Relaxed surfaces of BaYPd2 (Pmmn)

Miller indices refer to the conventional cell with roughly a = 4.0 Å, b = 4.6 Å, c = 11.8 Å. A slab's termination, or an adsorbate's site, needn't be the most stable one. Unless it was free, the lattice is the bulk crystal's, which may come from another functional.

A (001) slab (2 Ba, 4 Pd and 2 Y atoms), relaxed in r2SCAN:
8
Lattice="4.0117 0 0 0 4.477 0 0 0 24.6526" pbc="T T F"
Ba 1.003 1.119 7.873
Pd 3.009 3.358 9.024
Pd 3.009 1.119 10.665
Y 1.003 3.358 11.17
Y 3.009 1.119 13.482
Pd 1.003 3.358 13.988
Pd 1.003 1.119 15.629
Ba 3.009 3.358 16.779

A (111) slab (8 Ba, 16 Pd and 8 Y atoms), relaxed in r2SCAN:
32
Lattice="6.0114 0 0 2.6772 12.4027 0 0 0 25.785" pbc="T T F"
Ba 3.384 8.732 7.702
Pd 6.335 8.08 8.249
Pd 5.07 2.932 8.427
Ba 6.572 12.294 8.532
Y 2.154 3.461 8.555
Pd 0.88 0.971 9.083
Y 5.151 5.597 9.192
Pd 2.085 6.106 9.225
Pd 3.833 7.474 10.91
Pd 2.562 2.119 10.997
Y 5.535 2.569 11.197
Ba 6.845 8.498 11.156
Ba 3.864 11.367 11.55
Y 2.511 4.914 11.886
Pd 6.856 12.401 11.852
Pd 5.51 5.416 11.997
Pd 5.807 1.229 13.788
Y 2.794 1.731 13.899
Pd 7.138 6.646 13.933
Ba 4.119 7.68 14.235
Y 5.782 4.076 14.588
Ba 7.149 10.55 14.629
Pd 2.744 4.526 14.788
Pd 4.15 11.574 14.875
Pd 3.22 0.539 16.56
Y 6.166 1.048 16.593
Pd 4.425 5.674 16.702
Y 3.151 3.184 17.23
Ba 7.422 6.754 17.253
Pd 6.247 3.713 17.358
Pd 7.659 10.968 17.536
Ba 4.598 10.316 18.083

A (112) slab (8 Ba, 16 Pd and 8 Y atoms), relaxed in r2SCAN with the first 16 atoms held:
32
Lattice="6.0114 0 0 -0.6571 13.439 0 0 0 25.3012" pbc="T T F"
Pd 5.166 1.251 10.576
Ba 3.17 11.544 10.683
Y 2.16 1.699 10.798
Pd 0.164 12.509 11.161
Pd 0.493 6.399 11.464
Y 5.166 3.77 11.827
Ba 3.499 7.363 11.943
Pd 2.16 4.218 12.049
Pd 1.831 13.361 13.252
Ba 0.493 10.216 13.359
Y 5.494 0.37 13.475
Pd 3.499 11.18 13.837
Pd 3.827 5.07 14.14
Y 2.488 2.441 14.503
Ba 0.821 6.035 14.619
Pd 5.494 2.889 14.725
Ba -0.095 13.065 7.814
Pd 1.688 2.546 8.115
Y 4.792 3.032 8.34
Pd 3.523 0.528 8.491
Ba 0.076 8.453 8.768
Pd 3.013 7.607 8.974
Y 1.785 5.022 9.333
Pd 4.747 5.488 9.494
Pd 5.256 12.091 15.807
Y 2.207 12.557 15.969
Pd 0.978 9.972 16.328
Ba 3.915 9.126 16.533
Pd 1.126 3.612 16.811
Y 5.867 1.108 16.961
Pd 2.96 1.594 17.186
Ba 4.087 4.514 17.487

A (021) slab (10 Ba, 20 Pd and 10 Y atoms), relaxed in r2SCAN:
40
Lattice="4.0117 0 0 0 24.4877 0 0 0 26.2216" pbc="T T F"
Ba 3.009 22.789 7.84
Pd 1.003 9.845 7.888
Y 3.009 8.061 8.722
Pd 1.003 20.498 8.879
Ba 1.003 2.86 9.284
Pd 3.009 5.39 9.401
Y 1.003 17.812 9.395
Ba 3.009 11.833 9.534
Pd 3.009 15.78 9.53
Pd 1.003 22.887 10.255
Pd 1.003 9.048 10.529
Y 3.009 20.618 10.961
Y 1.003 6.188 11.314
Pd 3.009 17.774 11.505
Pd 3.009 3.796 11.649
Ba 1.003 15.063 11.871
Ba 3.009 0.032 12.116
Pd 1.003 11.291 12.186
Y 3.009 9.072 12.687
Pd 1.003 21.697 12.806
Pd 3.009 6.064 13.415
Y 1.003 18.69 13.534
Pd 3.009 16.471 14.036
Ba 1.003 3.242 14.106
Ba 3.009 12.699 14.351
Pd 1.003 23.966 14.573
Pd 1.003 9.988 14.717
Y 3.009 21.574 14.907
Y 1.003 7.143 15.261
Pd 3.009 18.714 15.693
Pd 3.009 4.875 15.967
Pd 1.003 11.982 16.691
Ba 1.003 15.929 16.688
Y 3.009 9.95 16.827
Pd 1.003 22.372 16.82
Ba 3.009 0.414 16.937
Pd 3.009 7.264 17.343
Y 1.003 19.701 17.5
Pd 3.009 17.917 18.334
Ba 1.003 4.973 18.381

A (113) slab (10 Ba, 20 Pd and 10 Y atoms), relaxed in r2SCAN with the first 16 atoms held:
40
Lattice="6.0114 0 0 2.0201 15.008 0 0 0 28.2761" pbc="T T F"
Y 5.166 2.186 12.432
Pd 6.504 4.838 12.544
Pd 2.16 2.587 12.731
Ba 3.17 10.04 12.693
Pd 4.509 13.154 13.149
Ba 3.499 5.701 13.187
Pd 6.176 10.903 13.336
Y 7.514 13.555 13.448
Y 2.488 0.402 14.828
Pd 3.827 3.053 14.94
Pd 5.494 0.803 15.127
Ba 6.504 8.256 15.089
Pd 1.831 11.37 15.545
Ba 0.821 3.917 15.583
Pd 3.499 9.119 15.732
Y 4.837 11.771 15.844
Ba 2.641 13.778 7.74
Pd 1.72 1.594 8.58
Pd 5.583 14.553 8.566
Y 4.817 2.053 8.857
Y 1.8 3.821 10.203
Ba 6.103 7.281 10.246
Ba 5.876 11.846 10.223
Pd 3.026 6.434 10.286
Pd 4.762 4.268 10.431
Pd 7.228 14.926 10.747
Pd 2.869 12.738 10.92
Y 2.188 0.281 11.087
Y 7.815 13.676 17.189
Pd 1.122 1.219 17.356
Pd 4.795 14.039 17.529
Pd 5.24 9.689 17.845
Ba 3.9 6.676 18.03
Pd 6.976 7.523 17.99
Ba 4.126 2.111 18.053
Y 2.191 10.136 18.074
Y 5.186 11.904 19.419
Pd 2.272 12.363 19.696
Pd 6.44 14.412 19.71
Ba 1.35 0.179 20.536

A (110) slab (8 Ba, 16 Pd and 8 Y atoms), relaxed in r2SCAN with the first 16 atoms held:
32
Lattice="6.0114 0 0 0 12.0375 0 0 0 26.257" pbc="T T F"
Ba 0.493 1.592 10.888
Pd 3.499 2.669 10.888
Pd 0.493 9.369 10.888
Ba 3.499 10.445 10.888
Pd 5.166 4.363 12.382
Y 2.16 4.863 12.382
Y 5.166 7.175 12.382
Pd 2.16 7.675 12.382
Ba 3.827 1.592 13.875
Pd 0.821 2.669 13.875
Pd 3.827 9.369 13.875
Ba 0.821 10.445 13.875
Pd 2.488 4.363 15.369
Y 5.494 4.863 15.369
Y 2.488 7.175 15.369
Pd 5.494 7.675 15.369
Ba 3.063 1.892 7.629
Ba 0.058 10.145 7.629
Pd 0.014 2.69 8.139
Pd 3.02 9.347 8.139
Pd 1.776 4.371 9.52
Pd 4.781 7.667 9.52
Y 4.827 4.882 9.564
Y 1.822 7.156 9.564
Pd 4.13 2.667 16.888
Pd 1.125 9.371 16.888
Ba 1.079 1.601 17.119
Ba 4.085 10.437 17.119
Pd 5.95 4.415 18.121
Y 2.905 4.895 18.129
Y 5.911 7.143 18.129
Pd 2.945 7.622 18.121

A (102) slab (8 Ba, 16 Pd and 8 Y atoms), relaxed in r2SCAN with the first 12 atoms held:
32
Lattice="4.477 0 0 0 14.4664 0 0 0 28.7659" pbc="T T F"
Pd 3.358 13.09 12.63
Ba 1.119 5.91 12.665
Pd 1.119 2.493 12.798
Ba 3.358 9.673 12.763
Pd 3.358 3.902 13.737
Y 3.358 0.964 14.19
Y 1.119 12.394 14.576
Pd 1.119 9.456 15.029
Ba 1.119 3.685 16.003
Pd 3.358 10.865 15.968
Pd 1.119 0.268 16.136
Ba 3.358 7.448 16.101
Y 1.119 2.259 8.297
Pd 1.119 13.95 8.498
Ba 1.119 7.454 8.746
Ba 3.358 11.893 9.221
Pd 3.358 0.842 9.326
Pd 1.119 4.513 9.801
Pd 3.358 6.167 10.421
Y 3.358 3.139 10.972
Y 1.119 0.092 11.283
Pd 1.119 11.726 11.665
Pd 3.358 1.631 17.101
Y 3.358 13.266 17.482
Y 1.119 10.219 17.794
Pd 1.119 7.191 18.345
Pd 3.358 8.845 18.965
Pd 1.119 12.516 19.44
Ba 1.119 1.465 19.545
Ba 3.358 5.904 20.02
Pd 3.358 13.875 20.267
Y 3.358 11.099 20.469

A (212) slab (12 Ba, 24 Pd and 12 Y atoms), relaxed in r2SCAN:
48
Lattice="9.8116 0 0 1.6403 12.5819 0 0 0 26.3961" pbc="T T F"
Pd 9.12 8.958 8.33
Ba 1.354 3.29 8.418
Pd 6.788 10.262 8.405
Ba 9.583 11.944 8.515
Y 8.963 6.47 9.217
Y 1.98 8.709 9.253
Pd 3.863 4.158 9.733
Pd 4.705 9.458 9.885
Pd 2.649 11.393 9.944
Ba 3.891 0.049 10.107
Pd 1.893 6.059 10.096
Ba 6.716 3.411 10.388
Y 4.74 6.825 10.765
Y 7.618 9.364 10.832
Pd 9.603 4.476 11.115
Pd 10.443 10.102 11.387
Pd 8.399 12.139 11.543
Pd 7.579 6.522 11.63
Ba 9.638 0.837 12.089
Y 10.435 7.327 12.398
Y 3.49 9.951 12.41
Ba 2.65 3.908 12.496
Pd 5.538 5.211 13.042
Pd 6.349 10.786 13.039
Pd 2.663 0.116 13.354
Pd 3.492 7.123 13.357
Ba 5.551 1.418 13.9
Y 6.352 7.958 13.986
Y 9.218 10.581 13.998
Ba 8.375 4.489 14.307
Pd 2.263 11.386 14.766
Pd 1.443 5.77 14.853
Pd 9.211 7.806 15.009
Pd 8.41 0.85 15.281
Y 2.224 8.544 15.564
Y 5.102 11.083 15.632
Ba 1.485 1.916 16.008
Ba 4.31 5.278 16.289
Pd 7.948 11.849 16.3
Pd 7.192 6.515 16.452
Pd 5.136 8.45 16.511
Pd 4.338 1.168 16.664
Y 7.862 9.199 17.143
Y 10.691 11.438 17.179
Ba 10.07 5.964 17.881
Ba 6.847 2.037 17.978
Pd 3.054 7.647 17.991
Pd 10.534 8.95 18.066

A (121) slab (12 Ba, 24 Pd and 12 Y atoms), relaxed in r2SCAN:
48
Lattice="9.188 0 0 3.5032 12.1952 0 0 0 27.2679" pbc="T T F"
Pd 8.017 8.664 8.239
Ba 4.887 1.076 8.257
Pd 6.586 3.759 8.412
Ba 11.077 9.103 8.533
Y 6.486 6.442 8.891
Y 9.287 3.96 9.387
Pd 7.606 1.53 9.681
Pd 9.247 6.687 9.81
Pd 4.578 8.267 9.968
Pd 2.884 3.214 10.097
Ba 1.214 0.246 10.24
Y 2.941 5.969 10.72
Ba 7.581 9.355 11.041
Y 5.871 3.513 11.13
Pd 4.078 1.128 11.442
Pd 5.776 6.35 11.651
Pd 10.442 8.096 11.84
Pd 8.684 2.829 11.919
Ba 10.422 12.031 12.231
Y 8.646 5.72 12.507
Y 2.294 3.113 12.922
Ba 4.004 8.902 12.982
Pd 0.576 0.715 13.408
Pd 2.294 6.01 13.515
Pd 5.111 2.426 13.753
Pd 6.828 7.72 13.86
Y 5.11 5.322 14.346
Ba 6.904 11.729 14.286
Y 7.947 2.715 14.761
Ba 9.673 8.6 15.037
Pd 7.908 5.606 15.349
Pd 6.151 0.339 15.428
Pd 1.628 2.085 15.617
Pd 3.326 7.308 15.826
Y 1.534 4.922 16.138
Ba 3.327 11.276 16.227
Y 4.464 2.466 16.548
Ba 6.19 8.189 17.028
Pd 4.52 5.221 17.171
Pd 2.827 0.169 17.3
Pd 7.345 1.748 17.458
Pd 8.986 6.905 17.587
Y 7.306 4.475 17.881
Y 0.918 1.993 18.377
Ba 9.019 11.528 18.735
Pd 10.006 4.676 18.856
Ba 2.517 7.36 19.011
Pd 12.078 11.966 19.029
